Relaxed structures: I4/mmm In(001) on Fm-3m Co(100)

5 cells of In(001) on 9 of Co(100), with [2-10] along [011]; the film is strained by +0.5% and +0.5% in the plane and −0.8% along its normal. The learned potential PET-MAD placed the film on the substrate, for up to three pairs of terminations. DFT then relaxed up to 6 Å on each side of the interface, with the rest of the substrate held and the rest of the film rigid, and the same atoms of each slab alone.

The interface (Co63In25), relaxed in r2SCAN+rVV10:
88
Lattice="7.4294 0 0 0 7.4294 0 0 0 35.84" pbc="T T F"
Co 0 0 6.972
Co 2.477 0 6.972
Co 4.953 0 6.972
Co 0 2.477 6.972
Co 2.477 2.477 6.972
Co 4.953 2.477 6.972
Co 0 4.953 6.972
Co 2.477 4.953 6.972
Co 4.953 4.953 6.972
Co 1.238 1.238 8.723
Co 3.715 1.238 8.723
Co 6.191 1.238 8.723
Co 1.238 3.715 8.723
Co 3.715 3.715 8.723
Co 6.191 3.715 8.723
Co 1.238 6.191 8.723
Co 3.715 6.191 8.723
Co 6.191 6.191 8.723
Co 0 0 10.475
Co 2.477 0 10.475
Co 4.953 0 10.475
Co 0 2.477 10.475
Co 2.477 2.477 10.475
Co 4.953 2.477 10.475
Co 0 4.953 10.475
Co 2.477 4.953 10.475
Co 4.953 4.953 10.475
Co 1.238 1.238 12.226
Co 3.715 1.238 12.226
Co 6.191 1.238 12.226
Co 1.238 3.715 12.226
Co 3.715 3.715 12.226
Co 6.191 3.715 12.226
Co 1.238 6.191 12.226
Co 3.715 6.191 12.226
Co 6.191 6.191 12.226
Co 2.48 2.481 13.976
Co 4.955 2.481 13.977
Co 7.424 2.481 13.972
Co 2.48 4.955 13.979
Co 4.956 4.956 13.979
Co 7.426 4.954 13.978
Co 2.482 7.423 13.971
Co 4.955 7.425 13.976
Co 7.425 7.424 13.969
Co 1.244 1.246 15.68
Co 3.718 1.223 15.712
Co 6.19 1.24 15.718
Co 1.222 3.718 15.716
Co 3.718 3.718 15.725
Co 6.193 3.725 15.739
Co 1.241 6.191 15.72
Co 3.727 6.195 15.739
Co 6.196 6.189 15.741
Co 2.464 0.013 17.446
Co 0.052 0.051 17.383
Co 2.45 2.453 17.384
Co 4.936 2.456 17.399
Co 7.428 2.456 17.443
Co 2.467 4.944 17.398
Co 4.989 0.004 17.487
Co 0.009 4.977 17.497
Co 4.955 4.954 17.46
In 3.625 1.499 19.531
In 1.449 3.67 19.529
In 5.916 3.504 19.554
In 3.563 5.946 19.567
In 6.676 6.589 19.663
In 0.108 1.627 21.614
In 1.566 6.247 21.913
In 4.654 0.261 22.08
In 2.977 3.188 22.157
In 5.997 4.722 22.242
In 2.316 1.038 24.492
In 5.288 2.524 24.492
In 0.83 4.01 24.492
In 3.802 5.496 24.492
In 6.774 6.982 24.492
In 4.546 0.29 26.83
In 0.088 1.776 26.83
In 3.06 3.262 26.83
In 6.032 4.748 26.83
In 1.574 6.233 26.83
In 2.317 1.037 29.169
In 5.289 2.523 29.169
In 0.832 4.009 29.169
In 3.803 5.495 29.169
In 6.775 6.98 29.169

The strained slab of I4/mmm In(001) alone (In25), relaxed in r2SCAN+rVV10:
25
Lattice="7.4294 0 0 0 7.4294 0 0 0 22.4" pbc="T T F"
In 2.378 1.037 6.44
In 5.355 2.531 6.438
In 0.895 4.014 6.439
In 3.864 5.501 6.437
In 6.832 6.985 6.443
In 4.598 0.303 8.837
In 0.144 1.789 8.836
In 3.117 3.273 8.834
In 6.084 4.76 8.839
In 1.625 6.244 8.839
In 2.353 1.063 11.2
In 5.325 2.549 11.2
In 0.867 4.035 11.2
In 3.839 5.52 11.2
In 6.81 7.006 11.2
In 4.583 0.314 13.538
In 0.125 1.8 13.538
In 3.097 3.286 13.538
In 6.069 4.772 13.538
In 1.611 6.258 13.538
In 2.354 1.061 15.877
In 5.326 2.547 15.877
In 0.868 4.033 15.877
In 3.84 5.519 15.877
In 6.812 7.005 15.877
